Relaxed structures: Fm-3m Pb(110) on Ia-3 La2O3(110)

11 cells of Pb(110) on 2 of La2O3(110), with [3-3-2] along [001]; the film is strained by −2.6% and −2.6% in the plane and +4.0% along its normal. The learned potential PET-MAD placed the film on the substrate, for up to three pairs of terminations. DFT then relaxed up to 6 Å on each side of the interface, with the rest of the substrate held and the rest of the film rigid, and the same atoms of each slab alone.

The interface (La80O120Pb77), relaxed in r2SCAN+rVV10:
277
Lattice="6.5441 9.2548 0 -13.0883 9.2548 0 0 0 44.8" pbc="T T F"
La 1.867 5.608 6.688
O -7.515 10.188 6.739
O 2.301 10.188 6.739
La -1.405 14.863 6.688
O -3.95 8.563 6.784
O 5.866 8.563 6.784
O -5.606 5.542 6.871
La -1.835 7.83 6.895
La -8.379 12.456 6.928
La 1.437 12.456 6.928
O -8.879 14.797 6.871
La -5.107 17.085 6.895
O -0.43 5.976 6.979
O -3.702 15.231 6.979
O 2.182 3.456 7.091
La -5.23 10.528 7.09
La 4.586 10.528 7.09
O -1.09 12.711 7.091
O -2.876 3.511 7.186
O -6.148 12.766 7.186
O -10.645 9.176 8.404
O -0.828 9.176 8.404
La -5.065 7.072 8.486
La 4.751 7.072 8.486
O -7.581 6.875 8.568
O 2.235 6.875 8.568
O -0.577 2.401 8.713
La -1.573 4.601 8.709
O -3.849 11.656 8.713
La -4.845 13.856 8.709
O -2.661 6.83 8.809
La -8.212 9.248 8.76
La 1.604 9.248 8.76
O -5.933 16.084 8.809
La -11.321 11.447 9.021
La -1.505 11.446 9.021
O -8.82 11.604 9.041
O 0.996 11.604 9.041
O -5.814 9.372 9.056
O 4.002 9.372 9.056
O -2.71 3.474 10.632
O -5.479 5.976 10.621
La -1.453 7.955 10.599
O -5.982 12.729 10.632
O -8.751 15.23 10.621
La -4.725 17.21 10.599
O -0.543 5.659 10.742
O -3.815 14.914 10.742
La -1.475 1.429 10.797
La -7.994 6.041 10.798
La 1.822 6.041 10.798
La -4.747 10.683 10.797
O 2.224 3.686 10.87
O -8.95 8.359 10.934
O 0.866 8.359 10.934
O -12.203 10.138 10.949
O -2.386 10.138 10.949
O -1.048 12.94 10.87
La -5.077 3.617 11.007
La -8.349 12.872 11.007
O -5.649 9.246 12.479
O 4.167 9.246 12.479
La -1.823 4.759 12.55
O -2.488 7.166 12.568
La -5.095 14.014 12.55
O -5.76 16.421 12.568
O -9.032 11.274 12.689
O 0.784 11.274 12.689
La 1.636 2.314 12.779
La -4.908 6.941 12.779
La 4.908 6.941 12.779
La -1.636 11.569 12.779
O -0.784 2.609 12.868
O -4.056 11.863 12.868
O -7.328 6.716 12.989
O 2.488 6.716 12.989
La -7.994 9.123 13.007
La 1.822 9.123 13.007
O -4.167 4.636 13.079
O -7.439 13.891 13.079
La -1.45 1.025 14.554
O 2.377 3.726 14.625
O -0.895 5.52 14.64
La -4.722 10.28 14.554
O -0.895 12.981 14.625
O -4.167 14.775 14.64
O -12.047 10.208 14.715
O -2.231 10.208 14.715
La -1.822 7.834 14.782
La -8.367 12.462 14.782
La 1.45 12.462 14.782
La -5.095 17.089 14.782
O -4.313 7.937 14.925
O 5.503 7.937 14.925
O -9.265 8.241 14.85
O 0.551 8.241 14.85
O -7.095 10.424 14.94
O 2.721 10.424 14.94
La -8.367 5.916 15.011
La 1.45 5.916 15.011
O -4.056 4.558 16.486
O -7.328 13.812 16.486
O -1.041 2.271 16.576
La 1.45 2.446 16.558
O -4.313 11.525 16.576
La -1.822 11.7 16.558
O -7.095 7.071 16.697
O 2.721 7.071 16.697
La -1.636 4.627 16.786
La -8.18 9.255 16.786
La 1.636 9.255 16.786
La -4.908 13.882 16.786
O -9.265 11.438 16.876
O 0.551 11.438 16.876
La -4.722 6.809 17.015
O -2.231 6.984 16.997
La -7.994 16.064 17.015
O -5.503 16.239 16.997
O 0.784 4.697 17.087
O -2.488 13.952 17.087
La -4.722 3.339 18.562
O -9.265 8.085 18.633
O 0.551 8.085 18.633
O -12.047 10.572 18.647
O -2.231 10.572 18.647
La -7.994 12.594 18.562
O -7.095 10.269 18.722
O 2.721 10.269 18.722
La -1.45 1.42 18.79
La -7.994 6.048 18.79
La 1.822 6.048 18.79
La -4.722 10.675 18.79
O -2.377 3.735 18.933
O -5.649 5.528 18.947
O -4.314 8.302 18.858
O 5.503 8.302 18.858
O -5.649 12.99 18.933
O -8.921 14.783 18.947
La -11.639 8.23 19.018
La -1.822 8.23 19.018
O 0.882 4.612 20.494
O -2.4 13.865 20.495
La -8.366 9.387 20.573
La 1.43 9.384 20.565
O -9.039 11.803 20.588
O 0.773 11.795 20.584
O -2.485 6.644 20.727
O -5.758 15.909 20.731
La 4.904 6.945 20.787
La -4.911 6.957 20.78
O -7.332 7.246 20.846
O 2.492 7.242 20.849
La -1.643 11.54 20.826
La -11.447 11.551 20.807
O -0.781 2.081 21.002
La -1.444 4.505 21.01
O -4.075 11.343 21.002
La -4.718 13.753 21.015
O -0.909 9.244 21.066
O -10.718 9.252 21.071
La -7.991 5.668 22.562
La 1.823 5.668 22.575
O -5.525 5.587 22.668
O 5.615 8.325 22.7
O -4.207 8.355 22.682
O -7.425 10.192 22.677
O 2.372 10.189 22.664
O -8.783 14.848 22.714
La -8.343 12.505 22.793
La 1.462 12.507 22.794
La -5.093 17.113 22.849
O -2.662 3.602 22.908
La -1.845 7.824 22.876
O -5.959 12.916 22.943
La -1.81 1.293 23.014
O 2.225 3.286 22.997
O -0.553 5.746 23.012
O -0.98 12.564 22.969
O -3.846 15.039 23.002
La -5.044 10.577 23.082
O -7.524 7.135 24.278
O 2.315 7.164 24.252
O -10.569 9.429 24.285
O -0.771 9.431 24.264
O -3.633 11.867 24.439
La -5.147 7.097 24.498
La 4.649 7.105 24.538
O -2.899 6.484 24.563
O -0.489 2.41 24.706
La -1.654 4.661 24.733
La -8.156 9.272 24.724
La 1.596 9.271 24.702
La -4.842 13.886 24.732
O -6.061 15.92 24.783
La -11.166 11.463 25.006
La -1.401 11.457 24.974
O -8.799 11.688 24.951
O 1.027 11.701 25.002
O -5.739 9.366 25.11
O 4.026 9.384 25.051
Pb -1.261 1.159 26.597
Pb -7.925 13.028 26.71
Pb -5.652 17.134 26.766
Pb -4.379 9.684 26.98
Pb 0.772 5.571 27.178
Pb 1.799 12.081 27.189
Pb -9.126 6.781 27.515
Pb -4.117 6.155 27.715
Pb -3.17 12.87 27.811
Pb -8.623 10.127 28.023
Pb 1.52 8.479 28.094
Pb 4.505 6.907 28.262
Pb -1.737 4.181 28.712
Pb -10.44 12.825 28.672
Pb -0.885 10.815 28.985
Pb -5.898 11.682 29.142
Pb -0.293 14.076 29.065
Pb -1.546 7.519 29.16
Pb -6.263 8.22 29.28
Pb -5.311 15.039 29.282
Pb -11.328 9.626 29.557
Pb 3.846 10.142 29.59
Pb 0.693 5.532 30.528
Pb -8.241 13.975 30.712
Pb -9.118 7.11 30.835
Pb -4.219 6.159 30.976
Pb -3.653 9.62 31.016
Pb -3.072 12.93 31.022
Pb -0.152 2.396 31.122
Pb -8.503 10.49 31.139
Pb 1.618 12.153 31.077
Pb -7.364 17.176 31.112
Pb 1.032 8.795 31.156
Pb -2.218 4.208 32.886
Pb -6.978 5.049 32.886
Pb 3.136 6.732 32.886
Pb -1.623 7.573 32.886
Pb -6.383 8.415 32.886
Pb -11.142 9.256 32.886
Pb 3.731 10.097 32.886
Pb -1.028 10.938 32.886
Pb -5.788 11.78 32.886
Pb -10.547 12.621 32.886
Pb -5.193 15.145 32.886
Pb -0.135 2.111 34.681
Pb 0.46 5.477 34.681
Pb -4.3 6.318 34.681
Pb -9.059 7.16 34.681
Pb 1.055 8.842 34.681
Pb -3.705 9.684 34.681
Pb -8.464 10.525 34.681
Pb 1.649 12.208 34.681
Pb -3.11 13.049 34.681
Pb -7.869 13.89 34.681
Pb -7.274 17.256 34.681
Pb -2.217 4.215 36.554
Pb -6.976 5.056 36.554
Pb 3.137 6.739 36.554
Pb -1.622 7.58 36.554
Pb -6.381 8.422 36.554
Pb -11.141 9.263 36.554
Pb 3.732 10.104 36.554
Pb -1.027 10.946 36.554
Pb -5.786 11.787 36.554
Pb -10.546 12.628 36.554
Pb -5.191 15.152 36.554
Pb -0.134 2.111 38.125
Pb 0.461 5.477 38.125
Pb -4.298 6.318 38.125
Pb -9.057 7.159 38.125
Pb 1.056 8.842 38.125
Pb -3.703 9.683 38.125
Pb -8.463 10.525 38.125
Pb 1.651 12.207 38.125
Pb -3.108 13.049 38.125
Pb -7.868 13.89 38.125
Pb -7.273 17.256 38.125

The strained slab of Fm-3m Pb(110) alone (Pb77), relaxed in r2SCAN+rVV10:
77
Lattice="6.5441 9.2548 0 -13.0883 9.2548 0 0 0 24" pbc="T T F"
Pb -0.122 2.124 6.781
Pb 0.473 5.489 6.781
Pb -4.286 6.33 6.781
Pb -9.046 7.172 6.781
Pb 1.068 8.854 6.781
Pb -3.691 9.696 6.781
Pb -8.451 10.537 6.781
Pb 1.663 12.22 6.781
Pb -3.097 13.061 6.781
Pb -7.856 13.902 6.781
Pb -7.261 17.268 6.781
Pb -2.204 4.223 8.345
Pb -6.964 5.065 8.345
Pb 3.15 6.748 8.345
Pb -1.609 7.589 8.345
Pb -6.369 8.43 8.345
Pb -11.128 9.272 8.345
Pb 3.745 10.113 8.345
Pb -1.015 10.954 8.345
Pb -5.774 11.796 8.345
Pb -10.533 12.637 8.345
Pb -5.179 15.161 8.345
Pb -0.122 2.122 10.166
Pb 0.473 5.487 10.166
Pb -4.286 6.328 10.166
Pb -9.046 7.17 10.166
Pb 1.068 8.852 10.166
Pb -3.691 9.694 10.166
Pb -8.451 10.535 10.166
Pb 1.663 12.218 10.166
Pb -3.096 13.059 10.166
Pb -7.856 13.9 10.166
Pb -7.261 17.266 10.166
Pb -2.205 4.224 12.018
Pb -6.964 5.065 12.018
Pb 3.15 6.748 12.018
Pb -1.61 7.589 12.018
Pb -6.369 8.431 12.018
Pb -11.128 9.272 12.018
Pb 3.744 10.113 12.018
Pb -1.015 10.954 12.018
Pb -5.774 11.796 12.018
Pb -10.534 12.637 12.018
Pb -5.179 15.161 12.018
Pb -0.122 2.127 13.813
Pb 0.473 5.493 13.813
Pb -4.286 6.334 13.813
Pb -9.046 7.176 13.813
Pb 1.068 8.858 13.813
Pb -3.691 9.7 13.813
Pb -8.451 10.541 13.813
Pb 1.663 12.224 13.813
Pb -3.096 13.065 13.813
Pb -7.856 13.906 13.813
Pb -7.261 17.272 13.813
Pb -2.203 4.231 15.686
Pb -6.963 5.072 15.686
Pb 3.151 6.755 15.686
Pb -1.609 7.596 15.686
Pb -6.368 8.438 15.686
Pb -11.127 9.279 15.686
Pb 3.746 10.12 15.686
Pb -1.014 10.962 15.686
Pb -5.773 11.803 15.686
Pb -10.532 12.644 15.686
Pb -5.178 15.168 15.686
Pb -0.12 2.127 17.257
Pb 0.475 5.493 17.257
Pb -4.285 6.334 17.257
Pb -9.044 7.175 17.257
Pb 1.07 8.858 17.257
Pb -3.69 9.699 17.257
Pb -8.449 10.541 17.257
Pb 1.664 12.223 17.257
Pb -3.095 13.065 17.257
Pb -7.854 13.906 17.257
Pb -7.259 17.272 17.257

The interface (La80O120Pb77), relaxed in r2SCAN+rVV10:
277
Lattice="6.5441 9.2548 0 -13.0883 9.2548 0 0 0 44.8" pbc="T T F"
O 0.89 4.561 6.669
La -8.377 9.527 6.725
La 1.439 9.527 6.725
O -8.988 11.761 6.737
O 0.828 11.761 6.737
O -2.382 13.815 6.669
O -2.701 6.402 6.869
La -4.869 6.988 6.93
O -7.165 7.501 6.949
O 2.652 7.501 6.949
O -5.974 15.656 6.869
La -8.14 16.243 6.93
La 1.665 2.4 6.957
La -1.607 11.655 6.957
La -1.365 4.477 7.115
La -4.638 13.732 7.115
O -0.659 2.122 7.206
O -3.931 11.377 7.206
O -10.521 9.3 7.28
O -0.705 9.3 7.28
La -8 5.77 8.445
La 1.816 5.771 8.445
O -4.188 8.332 8.612
O 5.628 8.331 8.612
O -5.491 5.663 8.652
La -1.796 7.83 8.735
O -7.461 10.192 8.698
O 2.355 10.192 8.698
O -8.764 14.918 8.652
La -5.069 17.084 8.735
La -8.335 12.527 8.832
La 1.481 12.527 8.832
O -2.686 3.611 8.927
O -0.551 5.779 8.929
O -5.958 12.866 8.927
O -3.823 15.034 8.929
La -1.785 1.32 9.043
O 2.262 3.368 8.977
La -5.057 10.575 9.043
O -1.01 12.623 8.977
O -10.604 9.168 10.527
O -0.788 9.168 10.527
O -7.58 6.903 10.592
O 2.236 6.903 10.592
La -5.093 7.082 10.624
La 4.723 7.082 10.624
O -0.532 2.456 10.75
O -3.804 11.711 10.75
La -1.616 4.638 10.83
La -8.191 9.261 10.83
La 1.626 9.261 10.83
La -4.888 13.893 10.83
O -2.722 6.813 10.88
O -5.994 16.067 10.88
La -11.262 11.44 11.04
La -1.446 11.44 11.04
O -8.776 11.613 11.04
O 1.04 11.613 11.04
O -5.745 9.308 11.122
O 4.071 9.308 11.122
La -11.266 7.966 12.581
La -1.45 7.966 12.581
O -2.721 3.458 12.652
O -0.551 5.642 12.741
O -5.503 5.945 12.667
O -5.993 12.713 12.652
O -3.823 14.896 12.741
O -8.775 15.2 12.667
La -1.45 1.42 12.809
La -7.994 6.048 12.809
La 1.822 6.048 12.809
La -4.722 10.675 12.809
O 2.231 3.675 12.877
O -1.041 12.929 12.877
La -5.095 3.602 13.038
O -8.921 8.362 12.952
O 0.895 8.362 12.952
O -12.193 10.156 12.967
O -2.377 10.156 12.967
La -8.367 12.857 13.038
O -5.649 9.246 14.513
O 4.167 9.246 14.513
La -1.823 4.759 14.585
O -2.488 7.166 14.602
La -5.095 14.014 14.585
O -5.76 16.421 14.602
O -9.032 11.274 14.724
O 0.784 11.274 14.724
La 1.636 2.314 14.813
La -4.908 6.941 14.813
La 4.908 6.941 14.813
La -1.636 11.569 14.813
O -0.784 2.609 14.903
O -4.056 11.863 14.903
O -7.328 6.716 15.024
O 2.488 6.716 15.024
La -7.994 9.123 15.041
La 1.822 9.123 15.041
O -4.167 4.636 15.113
O -7.439 13.891 15.113
La -1.45 1.025 16.588
La -4.722 10.28 16.588
O 2.377 3.726 16.659
O -0.895 5.52 16.674
O -12.047 10.208 16.749
O -2.231 10.208 16.749
O -0.895 12.981 16.659
O -4.167 14.775 16.674
La -1.822 7.834 16.817
La -8.367 12.462 16.817
La 1.45 12.462 16.817
La -5.095 17.089 16.817
O -9.265 8.241 16.885
O 0.551 8.241 16.885
La -8.367 5.916 17.045
La 1.45 5.916 17.045
O -4.313 7.937 16.96
O 5.503 7.937 16.96
O -7.095 10.424 16.974
O 2.721 10.424 16.974
O -4.056 4.558 18.52
O -7.328 13.812 18.52
O -1.041 2.271 18.61
La 1.45 2.446 18.592
O -4.313 11.525 18.61
La -1.822 11.7 18.592
O -7.095 7.071 18.731
O 2.721 7.071 18.731
La -1.636 4.627 18.821
La -8.18 9.255 18.821
La 1.636 9.255 18.821
La -4.908 13.882 18.821
O -9.265 11.438 18.91
O 0.551 11.438 18.91
La -4.722 6.809 19.049
O -2.231 6.984 19.031
La -7.994 16.064 19.049
O -5.503 16.239 19.031
O 0.784 4.697 19.121
O -2.488 13.952 19.121
La -4.71 3.355 20.591
La -8 12.607 20.585
O -9.273 8.078 20.657
O 0.538 8.058 20.655
O -7.083 10.264 20.726
O 2.749 10.265 20.728
O -2.237 10.54 20.679
O -12.037 10.588 20.72
La -7.976 6.04 20.82
La 1.836 6.031 20.819
O 5.535 8.341 20.843
La -4.729 10.676 20.837
La -1.451 1.457 20.86
O -5.649 5.536 20.95
O -4.296 8.311 20.864
O -8.921 14.803 20.939
O -2.339 3.785 21.034
La -11.637 8.241 21.028
La -1.839 8.217 21.042
O -5.648 13.019 20.991
O 0.746 11.732 22.523
O 0.97 4.609 22.639
La -8.321 9.356 22.591
La 1.466 9.352 22.576
O -9.064 11.752 22.561
O -2.361 13.886 22.578
O -2.449 6.67 22.835
La 4.907 7.02 22.833
O -5.71 15.962 22.788
La -4.939 6.979 22.877
O -7.356 7.207 22.92
O 2.488 7.214 22.906
La -11.447 11.527 22.877
La -1.65 11.537 22.86
O -0.791 2.16 23.123
O -4.074 11.401 23.068
La -4.695 13.789 23.067
La -1.412 4.524 23.195
O -10.685 9.229 23.219
O -0.896 9.226 23.209
O -7.122 10.317 24.349
O -8.773 14.615 24.311
O -5.555 5.369 24.386
O -4.035 8.55 24.447
O 5.806 8.573 24.417
O 2.61 10.256 24.384
La 1.983 5.591 24.555
La -1.365 14.787 24.576
La 1.415 12.421 24.672
La -8.245 12.463 24.662
La -1.865 7.876 24.758
O -0.948 12.552 24.826
La -5.135 17.139 24.759
O -2.676 3.592 24.989
O -0.395 6.025 24.988
La -5.046 10.547 25.012
La 4.683 10.525 25.017
O -10.719 12.494 24.982
O -5.84 12.891 24.972
O -3.853 15.149 25.006
Pb -4.852 13.98 26.773
Pb -10.958 11.207 26.899
Pb -2.943 4.068 27.306
Pb -0.176 5.754 27.363
Pb -2.418 9.95 27.646
Pb 3.04 7.41 27.683
Pb -5.492 8.086 27.651
Pb -8.412 6.66 27.847
Pb 5.993 8.975 27.843
Pb 0.4 11.549 27.875
Pb -7.961 12.103 27.994
Pb -7.377 15.162 28.897
Pb -0.366 2.784 28.976
Pb 2.522 4.384 29.134
Pb -2.743 6.967 29.087
Pb -2.295 12.896 29.068
Pb 0.26 8.546 29.233
Pb 3.237 10.385 29.201
Pb -5.11 11.062 29.15
Pb -5.734 5.265 29.281
Pb -4.564 16.959 29.265
Pb -8.152 9.357 29.507
Pb 2.955 7.299 30.943
Pb -5.363 8.245 31.047
Pb -2.433 9.881 30.955
Pb -3.043 4.04 31.086
Pb -0.067 5.599 31.113
Pb -8.368 6.4 31.118
Pb 5.83 9.064 31.063
Pb -10.881 10.683 31.081
Pb 0.512 11.549 31.074
Pb -7.89 12.47 31.126
Pb -4.9 14.093 31.059
Pb -0.387 2.709 32.897
Pb 2.588 4.391 32.897
Pb -5.741 5.233 32.897
Pb -2.766 6.915 32.897
Pb 0.208 8.598 32.897
Pb -8.121 9.439 32.897
Pb 3.183 10.281 32.897
Pb -5.146 11.122 32.897
Pb -2.171 12.805 32.897
Pb -7.526 15.329 32.897
Pb -4.551 17.012 32.897
Pb -3.057 3.974 34.691
Pb -0.083 5.656 34.691
Pb -8.411 6.498 34.691
Pb 2.892 7.339 34.691
Pb -5.437 8.18 34.691
Pb 5.867 9.022 34.691
Pb -2.462 9.863 34.691
Pb -10.791 10.704 34.691
Pb 0.512 11.546 34.691
Pb -7.817 12.387 34.691
Pb -4.842 14.07 34.691
Pb -0.38 2.712 36.565
Pb 2.594 4.395 36.565
Pb -5.734 5.236 36.565
Pb -2.76 6.919 36.565
Pb 0.215 8.602 36.565
Pb -8.114 9.443 36.565
Pb 3.189 10.284 36.565
Pb -5.14 11.126 36.565
Pb -2.165 12.808 36.565
Pb -7.519 15.332 36.565
Pb -4.545 17.015 36.565
Pb -3.058 3.975 38.135
Pb -0.083 5.658 38.135
Pb -8.412 6.499 38.135
Pb 2.891 7.34 38.135
Pb -5.438 8.182 38.135
Pb 5.866 9.023 38.135
Pb -2.463 9.864 38.135
Pb -10.792 10.706 38.135
Pb 0.512 11.547 38.135
Pb -7.817 12.389 38.135
Pb -4.843 14.071 38.135
